Relaxed surfaces of Cu14Au4As2Li5Cl3 (P4/mmm)

Miller indices refer to the conventional cell with roughly a = 3.8 Å, c = 28.9 Å. A slab's termination, or an adsorbate's site, needn't be the most stable one. Unless it was free, the lattice is the bulk crystal's, which may come from another functional.

A (001) slab (2 As, 4 Au, 3 Cl, 14 Cu and 5 Li atoms), relaxed in r2SCAN with the first 20 atoms held:
28
Lattice="3.7448 0 0 0 3.7448 0 0 0 40.6362" pbc="T T F"
Li 0 0 11.99
As 1.872 1.872 12.542
Cu 1.872 0 14.078
Cu 0 1.872 14.078
Cu 1.872 1.872 15.949
Au 0 0 15.998
Cu 1.872 0 17.842
Cu 0 1.872 17.842
Au 0 0 19.702
Cu 1.872 1.872 19.687
Cu 1.872 0 21.561
Cu 0 1.872 21.561
Au 0 0 23.419
Cu 1.872 1.872 23.434
Cu 1.872 0 25.279
Cu 0 1.872 25.279
Au 0 0 27.123
Cu 1.872 1.872 27.172
Cu 1.872 0 29.043
Cu 0 1.872 29.043
Cl 1.872 1.872 7.061
Li 0 0 7.205
Cl 0 0 9.598
Li 1.872 1.872 9.58
As 1.872 1.872 30.572
Li 0 0 31.2
Li 1.872 1.872 33.325
Cl 0 0 33.585

A (001) slab (2 As, 4 Au, 3 Cl, 14 Cu and 5 Li atoms), relaxed in r2SCAN with the first 18 atoms held:
28
Lattice="3.7448 0 0 0 3.7448 0 0 0 40.7774" pbc="T T F"
Cu 1.872 0 12.962
Cu 0 1.872 12.962
Au 0 0 14.822
Cu 1.872 1.872 14.808
Cu 1.872 0 16.681
Cu 0 1.872 16.681
Au 0 0 18.539
Cu 1.872 1.872 18.554
Cu 1.872 0 20.399
Cu 0 1.872 20.399
Au 0 0 22.244
Cu 1.872 1.872 22.292
Cu 1.872 0 24.163
Cu 0 1.872 24.163
As 1.872 1.872 25.699
Li 0 0 26.252
Cl 0 0 28.646
Li 1.872 1.872 28.595
Li 0 0 7.167
As 1.872 1.872 7.636
Cu 1.872 0 9.198
Cu 0 1.872 9.198
Au 0 0 11.121
Cu 1.872 1.872 11.061
Cl 1.872 1.872 31.111
Li 0 0 31.185
Li 1.872 1.872 33.504
Cl 0 0 33.674
